Relaxed structures from a DFT study of interstitial H at the perfect screw dislocation in Si (Fd-3m)

They can include metastable forms and reference structures, such as a clean host or a free molecule. Learned potentials proposed many of the starting structures, and made any amorphous part.

The defect in the dipole's cell (HSi576, charge -1), relaxed in r2SCAN:
577
Lattice="20.3435 -18.8596 1.9249 19.8426 18.8596 -1.9245 0 0 15.3992" pbc="T T T"
Si 28.889 9.82 -0.949
Si 13.284 8.963 -0.694
Si 26.655 9.076 -0.729
Si 13.278 6.609 -0.63
Si 15.512 9.751 -0.567
Si 24.41 13.009 -0.572
Si 17.764 5.873 -0.464
Si 24.438 5.926 -0.529
Si 19.982 6.68 -0.452
Si 19.973 9.035 -0.496
Si 22.194 9.843 -0.535
Si 15.516 12.1 -0.541
Si 22.187 12.202 -0.484
Si 17.727 12.922 -0.455
Si 17.792 3.519 -0.323
Si 17.707 15.275 -0.312
Si 19.912 16.096 -0.296
Si 13.569 -0.452 0.049
Si 15.734 0.363 -0.03
Si 39.055 0.379 0.017
Si 19.839 18.447 -0.035
Si 5.59 0.44 0.083
Si 28.784 0.532 0.289
Si 24.643 -3.505 0.388
Si 13.505 -2.811 0.361
Si 5.482 2.784 0.361
Si 34.523 3.465 0.405
Si 26.861 -2.697 0.531
Si 32.304 2.641 0.528
Si 11.319 -3.699 0.647
Si 7.713 3.508 0.608
Si 11.306 -6.018 0.723
Si 7.708 5.882 0.703
Si 29.146 -6.668 0.834
Si 30.015 6.672 0.854
Si 30.021 9.031 0.926
Si 9.054 -6.682 1.048
Si 9.922 6.65 1.047
Si 9.923 9.013 0.967
Si 31.361 -5.902 1.18
Si 27.763 6.005 1.175
Si 12.156 9.756 1.186
Si 25.545 9.85 1.243
Si 31.342 -3.527 1.278
Si 12.203 2.678 1.349
Si 27.752 3.685 1.25
Si 14.409 5.844 1.343
Si 25.544 12.215 1.303
Si 6.76 -2.664 1.382
Si 16.633 6.642 1.436
Si 23.324 6.707 1.406
Si 16.627 8.997 1.385
Si 23.317 9.064 1.374
Si 18.847 9.802 1.428
Si 14.383 12.861 1.36
Si 4.542 -3.487 1.504
Si 33.575 -2.825 1.522
Si 25.567 2.793 1.53
Si 14.424 3.486 1.49
Si 21.104 5.902 1.481
Si 18.837 12.155 1.47
Si 21.053 12.966 1.464
Si 10.283 -0.548 1.604
Si 18.916 2.733 1.636
Si 21.128 3.545 1.615
Si 21.022 15.32 1.607
Si 33.474 -0.477 1.832
Si 25.501 0.434 1.839
Si 23.337 -0.383 1.914
Si 35.696 0.349 1.926
Si 2.186 0.412 1.912
Si 12.403 0.354 1.883
Si 18.989 0.383 1.902
Si 16.782 -0.432 1.953
Si 6.671 -0.339 2.03
Si 19.152 -16.127 2.19
Si 21.363 -15.309 2.207
Si 21.283 -3.541 2.207
Si 16.833 -2.785 2.185
Si 21.346 -12.953 2.336
Si 19.09 -6.702 2.339
Si 21.309 -5.895 2.348
Si 14.621 -3.589 2.291
Si 23.494 -2.725 2.252
Si 35.649 2.695 2.283
Si 4.355 3.574 2.287
Si 16.879 -12.223 2.38
Si 23.564 -12.148 2.409
Si 16.875 -9.864 2.428
Si 23.567 -9.79 2.44
Si 19.097 -9.058 2.383
Si 14.632 -5.943 2.422
Si 14.656 -13.03 2.473
Si 25.798 -6.625 2.512
Si 10.153 -2.771 2.513
Si 12.413 -9.089 2.628
Si 25.787 -8.981 2.575
Si 12.417 -6.741 2.633
Si 28.047 -3.485 2.566
Si 31.156 3.483 2.571
Si 28.034 -5.854 2.699
Si 8.81 2.868 2.655
Si 31.15 5.848 2.705
Si 28.804 0.561 2.808
Si 8.707 0.562 2.932
Si 28.892 9.83 2.905
Si 7.933 -5.864 3.039
Si 11.058 5.85 3.041
Si 32.502 -6.757 3.103
Si 28.907 2.866 3.089
Si 26.662 9.074 3.148
Si 7.945 -3.496 3.158
Si 30.254 -2.783 3.237
Si 11.059 3.484 3.181
Si 13.283 6.636 3.227
Si 26.662 6.716 3.161
Si 13.277 8.998 3.162
Si 24.439 5.931 3.329
Si 15.506 9.778 3.294
Si 22.191 9.837 3.313
Si 15.497 12.133 3.321
Si 24.407 12.999 3.267
Si 34.724 -3.668 3.39
Si 17.757 5.866 3.385
Si 19.977 6.675 3.395
Si 19.97 9.031 3.353
Si 22.185 12.195 3.363
Si 17.718 12.938 3.401
Si 36.916 -2.802 3.541
Si 3.389 -2.72 3.486
Si 15.564 2.697 3.473
Si 17.781 3.51 3.523
Si 24.456 3.576 3.455
Si 17.681 15.291 3.536
Si 22.246 2.766 3.561
Si 19.894 16.101 3.564
Si 26.77 -0.341 3.71
Si 36.846 -0.454 3.808
Si 3.235 -0.379 3.825
Si 15.606 0.355 3.828
Si 22.293 0.415 3.828
Si 39.054 0.375 3.84
Si 19.817 18.453 3.832
Si 13.38 -0.459 3.93
Si 20.103 -0.404 3.856
Si 5.4 0.436 3.902
Si 32.49 0.357 3.874
Si 22.488 -16.097 4.106
Si 18.024 -15.351 4.15
Si 17.954 -3.57 4.125
Si 20.165 -2.756 4.102
Si 30.374 -0.552 4.136
Si 24.647 -3.485 4.239
Si 13.49 -2.803 4.209
Si 5.469 2.795 4.212
Si 18.004 -12.993 4.284
Si 24.687 -12.931 4.336
Si 20.224 -12.182 4.271
Si 20.222 -9.824 4.31
Si 22.445 -9.018 4.35
Si 15.756 -6.727 4.334
Si 22.443 -6.658 4.297
Si 17.975 -5.925 4.257
Si 34.518 3.487 4.271
Si 13.537 -12.241 4.443
Si 15.757 -9.083 4.368
Si 24.666 -5.849 4.391
Si 26.87 -2.668 4.354
Si 32.297 2.677 4.405
Si 26.909 -12.147 4.505
Si 13.538 -9.888 4.506
Si 26.916 -9.791 4.515
Si 11.258 -3.525 4.46
Si 7.654 3.686 4.494
Si 11.265 -5.9 4.558
Si 7.669 6.005 4.567
Si 29.17 -6.671 4.688
Si 30.019 6.655 4.696
Si 29.144 -9.032 4.76
Si 9.931 9.029 4.816
Si 30.018 9.017 4.77
Si 9.05 -6.666 4.905
Si 9.921 6.67 4.892
Si 31.415 -5.976 5.006
Si 27.804 5.885 5.039
Si 31.518 -3.647 5.054
Si 27.813 3.51 5.135
Si 12.158 9.784 5.06
Si 25.531 9.873 5.091
Si 6.77 -2.695 5.201
Si 12.213 2.649 5.226
Si 14.409 5.832 5.191
Si 16.627 8.997 5.233
Si 23.312 9.066 5.225
Si 25.53 12.227 5.156
Si 14.38 12.908 5.248
Si 4.549 -3.503 5.34
H 35.381 -2.047 5.303
Si 14.432 3.47 5.344
Si 21.097 5.905 5.33
Si 16.632 6.639 5.287
Si 23.315 6.709 5.257
Si 18.849 9.805 5.278
Si 18.841 12.163 5.317
Si 21.062 12.972 5.312
Si 33.863 -2.71 5.368
Si 25.581 2.786 5.381
Si 21.037 15.329 5.45
Si 8.687 0.533 5.453
Si 18.908 2.734 5.482
Si 21.119 3.55 5.461
Si 6.568 -0.371 5.734
Si 18.969 0.383 5.728
Si 25.691 0.441 5.656
Si 16.779 -0.435 5.756
Si 23.466 -0.374 5.757
Si 33.628 -0.38 5.756
Si 2.183 0.411 5.809
Si 35.806 0.387 5.78
Si 12.3 0.324 5.877
Si 19.154 -16.131 6.038
Si 16.826 -2.786 6.025
Si 21.367 -15.318 6.053
Si 14.615 -3.594 6.135
Si 21.294 -3.531 6.06
Si 23.512 -2.717 6.109
Si 35.673 2.721 6.137
Si 4.352 3.573 6.142
Si 21.351 -12.961 6.184
Si 16.881 -12.213 6.232
Si 19.1 -9.051 6.235
Si 19.096 -6.694 6.192
Si 21.316 -5.887 6.199
Si 14.658 -13.016 6.333
Si 23.571 -12.155 6.258
Si 16.878 -9.855 6.279
Si 23.569 -9.797 6.288
Si 14.632 -5.949 6.262
Si 12.407 -9.088 6.449
Si 25.796 -9.012 6.417
Si 12.408 -6.731 6.435
Si 25.797 -6.648 6.352
Si 28.048 -3.494 6.394
Si 8.82 2.756 6.361
Si 31.124 3.486 6.449
Si 28.023 -5.861 6.537
Si 10.163 -2.882 6.506
Si 31.133 5.854 6.563
Si 30.361 -0.571 6.662
Si 28.89 9.817 6.749
Si 10.265 -0.576 6.781
Si 7.917 -5.861 6.897
Si 30.306 -2.883 6.895
Si 11.042 5.848 6.882
Si 32.5 -6.72 6.989
Si 7.915 -3.496 7.035
Si 11.028 3.48 7.003
Si 26.654 6.726 6.963
Si 13.285 8.97 7.003
Si 26.656 9.074 6.969
Si 28.915 2.757 7.083
Si 13.279 6.614 7.07
Si 15.508 9.771 7.144
Si 24.411 13.009 7.127
Si 17.764 5.874 7.236
Si 24.439 5.926 7.169
Si 19.982 6.681 7.248
Si 19.973 9.038 7.205
Si 22.195 9.845 7.165
Si 15.507 12.129 7.172
Si 22.188 12.203 7.215
Si 34.731 -3.609 7.344
Si 3.412 -2.721 7.326
Si 15.581 2.705 7.331
Si 24.452 3.571 7.299
Si 17.725 12.938 7.252
Si 36.924 -2.793 7.419
Si 22.24 2.764 7.401
Si 17.792 3.52 7.377
Si 17.717 15.296 7.388
Si 19.923 16.105 7.416
Si 22.29 0.411 7.631
Si 32.361 0.37 7.596
Si 13.569 -0.452 7.748
Si 3.365 -0.377 7.681
Si 20.083 -0.405 7.681
Si 26.666 -0.371 7.704
Si 36.852 -0.439 7.681
Si 15.734 0.363 7.67
Si 39.044 0.381 7.712
Si 19.844 18.457 7.656
Si 5.59 0.441 7.782
Si 20.157 -2.755 7.946
Si 22.483 -16.094 7.965
Si 18.037 -15.327 7.996
Si 17.945 -3.565 7.971
Si 28.783 0.532 7.989
Si 18.015 -12.977 8.131
Si 20.233 -12.175 8.116
Si 22.444 -6.661 8.146
Si 17.967 -5.921 8.106
Si 24.658 -3.502 8.087
Si 13.504 -2.811 8.059
Si 5.483 2.786 8.059
Si 34.515 3.488 8.108
Si 24.689 -12.93 8.195
Si 20.227 -9.82 8.157
Si 15.752 -9.081 8.219
Si 22.447 -9.017 8.197
Si 15.747 -6.724 8.185
Si 24.668 -5.861 8.236
Si 26.885 -2.697 8.222
Si 32.289 2.678 8.249
Si 13.523 -12.227 8.296
Si 11.319 -3.701 8.345
Si 7.715 3.51 8.307
Si 26.904 -12.127 8.403
Si 13.523 -9.864 8.354
Si 26.911 -9.776 8.393
Si 11.307 -6.02 8.421
Si 7.71 5.885 8.401
Si 29.151 -6.666 8.532
Si 29.147 -9.03 8.612
Si 30.015 6.673 8.555
Si 30.021 9.031 8.626
Si 9.055 -6.684 8.746
Si 9.925 6.655 8.746
Si 9.928 9.02 8.666
Si 31.366 -5.895 8.875
Si 27.751 3.686 8.949
Si 27.763 6.005 8.876
Si 12.164 9.765 8.885
Si 25.547 9.85 8.942
Si 31.357 -3.518 8.963
Si 12.203 2.679 9.048
Si 14.409 5.845 9.042
Si 25.545 12.215 9.002
Si 6.762 -2.664 9.081
Si 16.633 6.643 9.136
Si 23.325 6.706 9.105
Si 16.627 8.999 9.085
Si 23.319 9.063 9.072
Si 18.848 9.805 9.129
Si 14.384 12.916 9.084
Si 4.543 -3.487 9.202
Si 33.585 -2.803 9.233
Si 25.566 2.794 9.23
Si 14.424 3.487 9.189
Si 21.106 5.9 9.179
Si 18.838 12.16 9.17
Si 21.056 12.967 9.165
Si 10.284 -0.548 9.303
Si 18.917 2.731 9.334
Si 21.128 3.544 9.313
Si 21.035 15.322 9.31
Si 33.469 -0.452 9.513
Si 25.501 0.434 9.538
Si 23.337 -0.383 9.615
Si 2.191 0.417 9.609
Si 12.403 0.355 9.582
Si 18.99 0.382 9.601
Si 35.695 0.362 9.613
Si 16.782 -0.432 9.652
Si 6.672 -0.339 9.729
Si 19.152 -16.125 9.886
Si 21.363 -15.308 9.906
Si 21.284 -3.54 9.904
Si 16.832 -2.785 9.884
Si 23.496 -2.725 9.947
Si 21.346 -12.952 10.035
Si 19.091 -6.7 10.038
Si 21.31 -5.894 10.046
Si 14.62 -3.589 9.99
Si 35.649 2.705 9.975
Si 4.359 3.575 9.986
Si 16.879 -12.216 10.08
Si 23.565 -12.148 10.108
Si 16.875 -9.859 10.128
Si 23.568 -9.789 10.139
Si 19.098 -9.056 10.082
Si 14.632 -5.943 10.121
Si 14.653 -13.015 10.178
Si 25.795 -6.625 10.21
Si 10.154 -2.772 10.212
Si 12.413 -9.088 10.328
Si 25.787 -8.981 10.274
Si 12.417 -6.74 10.333
Si 28.046 -3.491 10.275
Si 31.147 3.502 10.28
Si 28.033 -5.86 10.396
Si 8.811 2.868 10.354
Si 31.148 5.862 10.413
Si 28.805 0.563 10.509
Si 8.707 0.562 10.631
Si 28.893 9.83 10.606
Si 7.935 -5.866 10.738
Si 11.058 5.851 10.74
Si 32.511 -6.743 10.8
Si 28.903 2.87 10.791
Si 26.662 9.074 10.848
Si 7.947 -3.497 10.856
Si 30.255 -2.769 10.916
Si 11.059 3.484 10.88
Si 13.284 6.635 10.926
Si 26.662 6.717 10.861
Si 13.278 8.998 10.861
Si 24.439 5.931 11.029
Si 19.973 9.027 11.05
Si 15.506 9.779 10.993
Si 22.194 9.835 11.012
Si 15.498 12.136 11.022
Si 24.409 12.999 10.966
Si 34.714 -3.586 11.147
Si 17.759 5.861 11.081
Si 19.979 6.672 11.093
Si 22.188 12.193 11.061
Si 17.718 12.939 11.103
Si 36.929 -2.785 11.25
Si 3.398 -2.719 11.187
Si 15.564 2.696 11.171
Si 17.782 3.506 11.221
Si 24.456 3.576 11.154
Si 17.691 15.296 11.241
Si 22.246 2.765 11.26
Si 19.904 16.105 11.266
Si 26.77 -0.339 11.41
Si 3.237 -0.378 11.523
Si 36.869 -0.431 11.487
Si 15.606 0.355 11.527
Si 22.292 0.415 11.528
Si 39.077 0.383 11.539
Si 19.826 18.456 11.535
Si 13.38 -0.459 11.63
Si 20.102 -0.404 11.556
Si 5.402 0.437 11.601
Si 32.5 0.357 11.565
Si 22.492 -16.093 11.804
Si 18.025 -15.346 11.845
Si 17.954 -3.57 11.824
Si 20.165 -2.756 11.799
Si 30.381 -0.548 11.838
Si 24.639 -3.487 11.936
Si 13.491 -2.803 11.909
Si 5.47 2.795 11.911
Si 18.005 -12.989 11.982
Si 24.687 -12.93 12.036
Si 20.225 -12.181 11.97
Si 20.221 -9.823 12.009
Si 22.444 -9.018 12.049
Si 15.757 -6.725 12.035
Si 22.441 -6.658 11.996
Si 17.975 -5.924 11.957
Si 34.516 3.487 11.963
Si 13.537 -12.233 12.147
Si 15.757 -9.081 12.069
Si 24.663 -5.849 12.09
Si 26.858 -2.667 12.053
Si 32.294 2.681 12.104
Si 26.91 -12.148 12.205
Si 13.538 -9.882 12.209
Si 26.913 -9.793 12.216
Si 11.258 -3.525 12.16
Si 7.655 3.686 12.194
Si 11.266 -5.9 12.258
Si 7.669 6.005 12.268
Si 29.151 -6.682 12.388
Si 30.017 6.66 12.402
Si 29.142 -9.041 12.461
Si 9.93 9.027 12.518
Si 30.018 9.022 12.474
Si 9.05 -6.666 12.605
Si 9.922 6.669 12.592
Si 31.404 -6.019 12.712
Si 27.802 5.887 12.74
Si 31.414 -3.699 12.788
Si 27.81 3.512 12.836
Si 12.16 9.777 12.763
Si 25.531 9.873 12.791
Si 6.775 -2.696 12.901
Si 12.212 2.648 12.925
Si 14.408 5.83 12.889
Si 16.631 8.985 12.925
Si 23.313 9.066 12.924
Si 25.53 12.227 12.856
Si 14.386 12.909 12.946
Si 4.555 -3.503 13.04
Si 14.432 3.468 13.043
Si 21.097 5.904 13.029
Si 16.634 6.63 12.981
Si 23.315 6.709 12.957
Si 18.852 9.798 12.973
Si 18.845 12.154 13.014
Si 21.064 12.968 13.009
Si 33.602 -2.814 13.078
Si 25.579 2.787 13.081
Si 21.042 15.325 13.149
Si 8.687 0.532 13.153
Si 18.908 2.734 13.181
Si 21.119 3.549 13.16
Si 33.66 -0.456 13.402
Si 6.568 -0.372 13.434
Si 18.968 0.382 13.428
Si 25.689 0.442 13.356
Si 16.779 -0.435 13.456
Si 23.464 -0.374 13.456
Si 2.191 0.413 13.509
Si 35.826 0.356 13.477
Si 12.3 0.323 13.576
Si 19.161 -16.126 13.731
Si 16.827 -2.785 13.725
Si 21.373 -15.316 13.751
Si 14.616 -3.594 13.835
Si 21.289 -3.531 13.758
Si 23.504 -2.717 13.807
Si 35.671 2.698 13.819
Si 4.354 3.573 13.842
Si 21.352 -12.959 13.883
Si 16.881 -12.213 13.932
Si 19.099 -9.051 13.935
Si 19.095 -6.695 13.892
Si 21.315 -5.887 13.899
Si 14.659 -13.015 14.033
Si 23.571 -12.155 13.958
Si 16.878 -9.855 13.98
Si 23.566 -9.799 13.988
Si 14.632 -5.947 13.963
Si 25.793 -9.015 14.118
Si 12.408 -6.729 14.136
Si 25.788 -6.653 14.053
Si 28.006 -3.5 14.096
Si 8.819 2.755 14.061
Si 31.125 3.479 14.149
Si 12.406 -9.085 14.152
Si 28.012 -5.867 14.24
Si 10.164 -2.882 14.207
Si 31.135 5.85 14.264
Si 30.36 -0.582 14.362
Si 10.265 -0.576 14.481
Si 7.917 -5.861 14.597
Si 30.252 -2.889 14.629
Si 11.041 5.845 14.583
Si 32.505 -6.727 14.701
Si 7.916 -3.496 14.736
Si 11.028 3.478 14.703
Si 26.652 6.727 14.663
Si 28.914 2.756 14.782
Si 34.71 -3.595 15.001
Si 3.415 -2.722 15.025
Si 15.58 2.705 15.031
Si 24.451 3.571 15
Si 36.922 -2.793 15.116
Si 22.239 2.765 15.101
Si 32.394 0.311 15.282
Si 22.289 0.412 15.331
Si 3.365 -0.378 15.384
Si 20.082 -0.405 15.382
Si 26.665 -0.372 15.402
Si 36.866 -0.443 15.393
Si 20.157 -2.755 15.647
Si 22.484 -16.093 15.666
Si 18.038 -15.342 15.692
Si 17.945 -3.565 15.672
Si 18.012 -12.988 15.83
Si 20.23 -12.181 15.816
Si 22.441 -6.664 15.847
Si 17.967 -5.922 15.806
Si 24.688 -12.931 15.895
Si 20.223 -9.825 15.857
Si 15.752 -9.082 15.919
Si 22.444 -9.02 15.898
Si 15.747 -6.725 15.885
Si 24.664 -5.863 15.939
Si 13.524 -12.231 15.997
Si 26.903 -12.129 16.103
Si 13.523 -9.866 16.055
Si 26.909 -9.778 16.094
Si 29.144 -9.033 16.313
